Relaxed structures from a DFT study of the etch step CHF3(g) → CHF2 (on 1 O and 1 Zr) + F (on 2 Zr) (CHF3 breaking its C-F bond) on bare monoclinic ZrO2(-111)

They can include metastable forms and reference structures, such as a clean host or a free molecule. Learned potentials proposed many of the starting structures, and made any amorphous part.

A slab (CF3HO72Zr36), relaxed in r2SCAN+rVV10 with the first 36 atoms held:
113
Lattice="11.9703 0 0 -4.9808 11.1149 0 0 0 25" pbc="T T F"
O 8.003 3.232 6
O 2.352 6.937 6
O -3.298 10.642 6
O 10.682 0.442 6.446
O 5.031 4.147 6.446
O -0.619 7.852 6.446
O 4.436 0.532 6.537
O -1.214 4.237 6.537
O 5.106 7.942 6.537
O 8.232 0.659 6.927
Zr 9.528 2.347 6.899
O 2.582 4.364 6.927
Zr 3.877 6.052 6.899
O -3.069 8.069 6.927
Zr -1.773 9.757 6.899
O 1.8 2.027 7.142
O 8.12 5.732 7.142
O 2.47 9.437 7.142
Zr 3.832 2.599 7.155
Zr -1.819 6.304 7.155
Zr 4.501 10.009 7.155
Zr 6.307 0.128 7.431
Zr 0.589 0.353 7.428
Zr 0.657 3.833 7.431
Zr 6.909 4.058 7.428
Zr 6.976 7.538 7.431
Zr 1.258 7.763 7.428
O 5.876 2.143 7.948
O 0.226 5.848 7.948
O 6.546 9.553 7.948
O -0.562 2.257 8.149
O 5.758 5.962 8.149
O 0.108 9.667 8.149
O 8.593 3.098 8.498
O 2.943 6.803 8.498
O -2.708 10.508 8.498
O 3.774 2.958 9.137
O -1.874 6.657 9.139
O 4.446 10.371 9.139
O 6.694 0.215 9.513
O 1.043 3.92 9.511
O 7.363 7.625 9.509
O 0.241 0.303 9.738
O 6.561 4.007 9.738
O 0.912 7.712 9.738
Zr 6.208 9.479 10.049
Zr 5.54 2.07 10.057
Zr -0.107 5.77 10.051
O 4.252 0.47 10.206
O -1.4 4.177 10.207
O 4.916 7.884 10.19
Zr -0.275 2.292 10.29
Zr 6.039 5.996 10.284
Zr 0.395 9.7 10.288
Zr 8.617 3.599 10.516
Zr 2.967 7.316 10.517
Zr -2.683 11.018 10.518
O 9.743 1.721 10.605
O 4.092 5.43 10.61
O -1.564 9.131 10.595
Zr 8.447 0.128 10.762
Zr 2.803 3.828 10.762
Zr -2.848 7.541 10.751
O 1.779 1.892 11.073
O 8.099 5.593 11.068
O 2.452 9.303 11.071
O 7.303 1.98 11.3
O 1.648 5.682 11.301
O -4.006 9.387 11.297
O 4.549 2.937 11.665
O -1.083 6.65 11.67
O 5.232 10.348 11.673
O -0.249 2.804 12.311
O 6.08 6.545 12.297
O 0.407 10.184 12.31
O 8.905 3.646 12.665
O 3.256 7.349 12.656
O -2.398 11.045 12.654
O 8.109 0.057 12.864
O 2.468 3.757 12.872
O -3.185 7.459 12.852
Zr 7.768 5.544 13.33
Zr 1.434 1.836 13.378
Zr 7.681 2.072 13.395
Zr 2.036 5.775 13.38
Zr 2.101 9.254 13.381
Zr -3.616 9.471 13.377
O 6.52 3.891 13.571
O 0.222 0.163 13.655
Zr 4.499 3.294 13.666
Zr -1.139 7.003 13.653
O 0.895 7.576 13.676
Zr 5.179 10.713 13.654
O 5.75 1.527 13.818
Zr -1.181 3.547 13.911
O 0.108 5.242 13.891
Zr 5.133 7.26 13.898
O 6.438 8.941 13.913
Zr -0.52 10.962 13.903
O 9.578 1.65 14.255
O 3.904 5.386 14.276
O -1.749 9.064 14.274
O 3.305 1.733 14.361
O -2.35 5.458 14.362
O 3.982 9.158 14.358
O 0.341 2.661 14.808
O 6.656 6.33 14.803
O 1.009 10.087 14.806
F 7.416 2.873 16.035
F 5.257 3.253 16.101
H 6.62 4.75 16.073
C 6.474 3.749 16.492
F 6.504 3.705 17.811

A slab (CF3HO72Zr36), relaxed in r2SCAN+rVV10 with the first 36 atoms held:
113
Lattice="11.9703 0 0 -4.9808 11.1149 0 0 0 25" pbc="T T F"
O 8.003 3.232 6
O 2.352 6.937 6
O -3.298 10.642 6
O 10.682 0.442 6.446
O 5.031 4.147 6.446
O -0.619 7.852 6.446
O 4.436 0.532 6.537
O -1.214 4.237 6.537
O 5.106 7.942 6.537
O 8.232 0.659 6.927
Zr 9.528 2.347 6.899
O 2.582 4.364 6.927
Zr 3.877 6.052 6.899
O -3.069 8.069 6.927
Zr -1.773 9.757 6.899
O 1.8 2.027 7.142
O 8.12 5.732 7.142
O 2.47 9.437 7.142
Zr 3.832 2.599 7.155
Zr -1.819 6.304 7.155
Zr 4.501 10.009 7.155
Zr 6.307 0.128 7.431
Zr 0.589 0.353 7.428
Zr 0.657 3.833 7.431
Zr 6.909 4.058 7.428
Zr 6.976 7.538 7.431
Zr 1.258 7.763 7.428
O 5.876 2.143 7.948
O 0.226 5.848 7.948
O 6.546 9.553 7.948
O -0.562 2.257 8.149
O 5.758 5.962 8.149
O 0.108 9.667 8.149
O 8.593 3.098 8.498
O 2.943 6.803 8.498
O -2.708 10.508 8.498
O 3.77 2.963 9.141
O -1.872 6.669 9.127
O 4.451 10.386 9.139
O 6.7 0.222 9.512
O 1.046 3.91 9.519
O 7.364 7.633 9.505
O 0.253 0.323 9.733
O 6.557 4.008 9.736
O 0.906 7.718 9.742
Zr 5.537 2.074 10.044
Zr 6.206 9.482 10.046
Zr -0.089 5.774 10.056
O 4.251 0.467 10.169
O -1.395 4.166 10.198
O 4.919 7.893 10.18
Zr -0.291 2.305 10.309
Zr 6.039 6.015 10.297
Zr 0.408 9.705 10.307
Zr 8.61 3.616 10.501
Zr 2.955 7.316 10.527
Zr -2.669 11.005 10.482
O 9.741 1.733 10.62
O 4.102 5.427 10.598
O -1.543 9.13 10.641
Zr -2.857 7.53 10.736
Zr 8.445 0.126 10.766
Zr 2.802 3.875 10.775
O 1.79 1.888 11.087
O 8.081 5.602 11.06
O 2.467 9.311 11.067
O 7.303 1.988 11.304
O 1.655 5.685 11.293
O -3.996 9.411 11.284
O -1.171 6.557 11.633
O 4.55 2.919 11.666
O 5.261 10.38 11.665
O 6.072 6.582 12.312
O 0.486 10.335 12.298
O -0.219 2.803 12.391
O 8.958 3.659 12.639
O 3.313 7.343 12.616
O -2.368 11.084 12.629
O -3.182 7.494 12.841
O 8.137 0.057 12.875
O 2.45 3.766 12.887
Zr 1.579 1.775 13.229
O 0.786 7.64 13.203
Zr 7.703 2.06 13.376
Zr 7.715 5.603 13.368
Zr 2.134 9.202 13.399
Zr -3.612 9.489 13.363
Zr 2.062 5.837 13.481
Zr 4.552 3.313 13.638
O 6.584 3.875 13.567
Zr -1.132 7.053 13.586
Zr 5.22 10.736 13.64
O 0.281 0.232 13.688
Zr -1.307 3.657 13.86
O 0.113 5.276 13.942
Zr 5.079 7.263 13.944
O 6.465 8.982 13.893
Zr -0.46 10.958 13.913
O 5.824 1.544 13.999
O 4.09 5.269 14.129
O 9.608 1.726 14.249
O -1.729 9.096 14.236
O -2.358 5.478 14.304
O 4.041 9.206 14.319
O 3.323 1.732 14.351
O 6.658 6.395 14.81
O 1 9.986 14.813
O 0.498 2.694 14.934
F 2.501 7.064 15.068
C 0.156 2.73 16.184
F -1.102 3.499 16.213
F -0.185 1.528 16.702
H 0.809 3.252 16.886

A slab (CF3HO72Zr36), relaxed in r2SCAN+rVV10 with the first 36 atoms held:
113
Lattice="11.9703 0 0 -4.9808 11.1149 0 0 0 25" pbc="T T F"
O 8.003 3.232 6
O 2.352 6.937 6
O -3.298 10.642 6
O 10.682 0.442 6.446
O 5.031 4.147 6.446
O -0.619 7.852 6.446
O 4.436 0.532 6.537
O -1.214 4.237 6.537
O 5.106 7.942 6.537
O 8.232 0.659 6.927
Zr 9.528 2.347 6.899
O 2.582 4.364 6.927
Zr 3.877 6.052 6.899
O -3.069 8.069 6.927
Zr -1.773 9.757 6.899
O 1.8 2.027 7.142
O 8.12 5.732 7.142
O 2.47 9.437 7.142
Zr 3.832 2.599 7.155
Zr -1.819 6.304 7.155
Zr 4.501 10.009 7.155
Zr 6.307 0.128 7.431
Zr 0.589 0.353 7.428
Zr 0.657 3.833 7.431
Zr 6.909 4.058 7.428
Zr 6.976 7.538 7.431
Zr 1.258 7.763 7.428
O 5.876 2.143 7.948
O 0.226 5.848 7.948
O 6.546 9.553 7.948
O -0.562 2.257 8.149
O 5.758 5.962 8.149
O 0.108 9.667 8.149
O 8.593 3.098 8.498
O 2.943 6.803 8.498
O -2.708 10.508 8.498
O 3.776 2.961 9.139
O -1.876 6.663 9.138
O 4.446 10.363 9.139
O 6.694 0.215 9.509
O 1.043 3.92 9.513
O 7.363 7.625 9.511
O 0.242 0.301 9.739
O 6.561 4.008 9.738
O 0.911 7.713 9.738
Zr 5.539 2.069 10.049
Zr -0.111 5.775 10.058
Zr 6.212 9.475 10.051
O 4.247 0.474 10.189
O -1.398 4.175 10.206
O 4.919 7.882 10.206
Zr -0.275 2.291 10.288
Zr 6.044 5.996 10.29
Zr 0.389 9.701 10.284
Zr 8.617 3.608 10.518
Zr 2.967 7.305 10.516
Zr -2.683 11.02 10.517
O 9.738 1.72 10.595
O 4.093 5.426 10.605
O -1.559 9.135 10.61
Zr 8.453 0.131 10.751
Zr 2.797 3.833 10.762
Zr -2.847 7.533 10.763
O 1.782 1.893 11.07
O 8.099 5.597 11.073
O 2.449 9.298 11.068
O 7.295 1.978 11.296
O 1.652 5.685 11.3
O -4.002 9.387 11.301
O 4.562 2.938 11.673
O -1.102 6.642 11.665
O 5.237 10.354 11.67
O -0.262 2.774 12.311
O 6.07 6.511 12.31
O 0.429 10.25 12.297
O 8.903 3.635 12.654
O 3.254 7.351 12.665
O -2.394 11.055 12.657
O 8.116 0.05 12.851
O 2.459 3.762 12.864
O -3.183 7.462 12.872
Zr 2.117 9.249 13.329
Zr 1.432 1.844 13.381
Zr 7.685 2.062 13.377
Zr 7.754 5.541 13.378
Zr 2.03 5.777 13.396
Zr -3.614 9.48 13.38
O 0.87 7.596 13.57
O 0.225 0.167 13.675
Zr 4.51 3.303 13.654
O 6.542 3.869 13.654
Zr -1.151 6.999 13.666
Zr 5.181 10.709 13.653
O 0.099 5.231 13.82
O 5.769 1.531 13.913
Zr -1.189 3.552 13.903
Zr 5.139 7.253 13.91
O 6.428 8.947 13.892
Zr -0.517 10.965 13.898
O 9.551 1.655 14.274
O 3.927 5.356 14.255
O -1.746 9.09 14.276
O 3.313 1.749 14.358
O -2.347 5.438 14.361
O 3.97 9.163 14.361
O 0.34 2.677 14.807
O 6.66 6.366 14.808
O 1.005 10.035 14.803
F 1.768 6.577 16.032
F -0.391 6.956 16.103
H 0.971 8.454 16.073
C 0.826 7.452 16.492
F 0.859 7.408 17.811

A slab (CF3HO72Zr36), relaxed in r2SCAN+rVV10 with the first 36 atoms held:
113
Lattice="11.9703 0 0 -4.9808 11.1149 0 0 0 25" pbc="T T F"
O 8.003 3.232 6
O 2.352 6.937 6
O -3.298 10.642 6
O 10.682 0.442 6.446
O 5.031 4.147 6.446
O -0.619 7.852 6.446
O 4.436 0.532 6.537
O -1.214 4.237 6.537
O 5.106 7.942 6.537
O 8.232 0.659 6.927
Zr 9.528 2.347 6.899
O 2.582 4.364 6.927
Zr 3.877 6.052 6.899
O -3.069 8.069 6.927
Zr -1.773 9.757 6.899
O 1.8 2.027 7.142
O 8.12 5.732 7.142
O 2.47 9.437 7.142
Zr 3.832 2.599 7.155
Zr -1.819 6.304 7.155
Zr 4.501 10.009 7.155
Zr 6.307 0.128 7.431
Zr 0.589 0.353 7.428
Zr 0.657 3.833 7.431
Zr 6.909 4.058 7.428
Zr 6.976 7.538 7.431
Zr 1.258 7.763 7.428
O 5.876 2.143 7.948
O 0.226 5.848 7.948
O 6.546 9.553 7.948
O -0.562 2.257 8.149
O 5.758 5.962 8.149
O 0.108 9.667 8.149
O 8.593 3.098 8.498
O 2.943 6.803 8.498
O -2.708 10.508 8.498
O 3.772 2.955 9.143
O -1.876 6.654 9.139
O 4.445 10.366 9.137
O 6.69 0.216 9.512
O 1.046 3.919 9.513
O 7.362 7.622 9.509
O 0.242 0.303 9.739
O 6.562 4.008 9.735
O 0.909 7.709 9.739
Zr 6.21 9.477 10.049
Zr 5.534 2.072 10.058
Zr -0.106 5.769 10.051
O 4.25 0.472 10.213
O -1.398 4.176 10.206
O 4.92 7.883 10.206
Zr -0.275 2.292 10.29
Zr 6.04 5.993 10.286
Zr 0.392 9.699 10.288
Zr 8.618 3.605 10.514
Zr 2.965 7.312 10.516
Zr -2.684 11.015 10.518
O 9.74 1.722 10.602
O 4.087 5.429 10.599
O -1.565 9.128 10.594
Zr 8.447 0.126 10.755
Zr 2.808 3.827 10.774
Zr -2.851 7.535 10.755
O 1.78 1.892 11.08
O 8.096 5.593 11.074
O 2.449 9.302 11.064
O 7.3 1.981 11.294
O 1.648 5.678 11.306
O -4.007 9.382 11.295
O 4.571 2.954 11.681
O -1.085 6.648 11.671
O 5.233 10.354 11.668
O -0.258 2.798 12.312
O 6.065 6.498 12.309
O 0.404 10.18 12.31
O 8.894 3.646 12.658
O 3.247 7.352 12.653
O -2.406 11.035 12.651
O 8.109 0.049 12.855
O 2.472 3.755 12.885
O -3.191 7.455 12.857
Zr 1.427 1.833 13.379
Zr 7.679 2.065 13.374
Zr 7.755 5.538 13.365
Zr 2.034 5.775 13.386
Zr 2.096 9.252 13.378
Zr -3.62 9.468 13.376
Zr 5.175 10.711 13.65
O 0.218 0.161 13.666
Zr 4.502 3.28 13.699
O 6.547 3.868 13.706
Zr -1.143 7 13.654
O 0.891 7.572 13.678
O 5.75 1.518 13.837
Zr -1.188 3.549 13.911
O 0.103 5.238 13.886
Zr 5.119 7.267 13.89
O 6.424 8.942 13.879
Zr -0.526 10.951 13.905
O 3.298 1.715 14.349
O 9.551 1.658 14.266
O 3.905 5.402 14.284
O -1.751 9.062 14.274
O -2.351 5.455 14.364
O 3.977 9.16 14.356
O 0.333 2.663 14.807
O 6.648 6.369 14.811
O 1.006 10.078 14.806
F 4.866 3.327 16.11
H 5.954 5.054 16.115
C 5.462 4.373 16.817
F 4.49 4.958 17.505
F 6.309 3.798 17.664

A slab (CF3HO72Zr36), relaxed in r2SCAN+rVV10 with the first 36 atoms held:
113
Lattice="11.9703 0 0 -4.9808 11.1149 0 0 0 25" pbc="T T F"
O 8.003 3.232 6
O 2.352 6.937 6
O -3.298 10.642 6
O 10.682 0.442 6.446
O 5.031 4.147 6.446
O -0.619 7.852 6.446
O 4.436 0.532 6.537
O -1.214 4.237 6.537
O 5.106 7.942 6.537
O 8.232 0.659 6.927
Zr 9.528 2.347 6.899
O 2.582 4.364 6.927
Zr 3.877 6.052 6.899
O -3.069 8.069 6.927
Zr -1.773 9.757 6.899
O 1.8 2.027 7.142
O 8.12 5.732 7.142
O 2.47 9.437 7.142
Zr 3.832 2.599 7.155
Zr -1.819 6.304 7.155
Zr 4.501 10.009 7.155
Zr 6.307 0.128 7.431
Zr 0.589 0.353 7.428
Zr 0.657 3.833 7.431
Zr 6.909 4.058 7.428
Zr 6.976 7.538 7.431
Zr 1.258 7.763 7.428
O 5.876 2.143 7.948
O 0.226 5.848 7.948
O 6.546 9.553 7.948
O -0.562 2.257 8.149
O 5.758 5.962 8.149
O 0.108 9.667 8.149
O 8.593 3.098 8.498
O 2.943 6.803 8.498
O -2.708 10.508 8.498
O 3.775 2.959 9.138
O -1.874 6.66 9.139
O 4.445 10.37 9.138
O 6.693 0.214 9.511
O 1.043 3.922 9.511
O 7.364 7.626 9.51
O 0.241 0.303 9.737
O 6.56 4.008 9.739
O 0.913 7.712 9.737
Zr -0.108 5.771 10.05
Zr 6.208 9.478 10.049
Zr 5.54 2.07 10.055
O 4.251 0.47 10.205
O -1.401 4.178 10.204
O 4.917 7.883 10.191
Zr -0.277 2.292 10.289
Zr 6.042 5.996 10.289
Zr 0.393 9.698 10.285
Zr 8.616 3.604 10.52
Zr 2.968 7.316 10.519
Zr -2.685 11.018 10.514
O 9.743 1.721 10.607
O 4.092 5.429 10.615
O -1.563 9.13 10.599
Zr 8.447 0.129 10.761
Zr 2.802 3.829 10.761
Zr -2.851 7.537 10.755
O 1.779 1.892 11.069
O 8.1 5.596 11.07
O 2.449 9.304 11.075
O 7.301 1.978 11.297
O 1.648 5.684 11.301
O -4.007 9.387 11.296
O 4.548 2.931 11.667
O -1.081 6.651 11.671
O 5.229 10.348 11.671
O -0.243 2.812 12.306
O 6.077 6.545 12.301
O 0.412 10.19 12.309
O -2.401 11.048 12.648
O 8.913 3.641 12.664
O 3.25 7.356 12.66
O 8.107 0.059 12.865
O 2.469 3.758 12.869
O -3.183 7.463 12.858
Zr 1.436 1.843 13.376
Zr 7.689 2.073 13.39
Zr 7.754 5.549 13.364
Zr 2.038 5.778 13.378
Zr 2.101 9.259 13.39
Zr -3.621 9.475 13.374
O 6.523 3.884 13.549
O 0.225 0.169 13.65
Zr 4.508 3.305 13.661
Zr -1.138 7.002 13.653
O 0.895 7.585 13.689
Zr 5.182 10.717 13.651
O 5.751 1.533 13.855
Zr -1.18 3.552 13.905
O 0.112 5.246 13.885
Zr 5.136 7.262 13.906
O 6.434 8.95 13.911
Zr -0.538 10.959 13.881
O 9.594 1.65 14.243
O 3.904 5.378 14.272
O -1.748 9.082 14.273
O 3.309 1.732 14.363
O -2.34 5.458 14.359
O 3.976 9.169 14.367
O 0.346 2.667 14.806
O 6.65 6.348 14.8
O 1.003 10.113 14.818
F 7.433 2.474 15.961
F 5.376 3.197 16.18
H 5.9 1.254 16.404
C 6.254 2.262 16.615
F 6.471 2.481 17.898
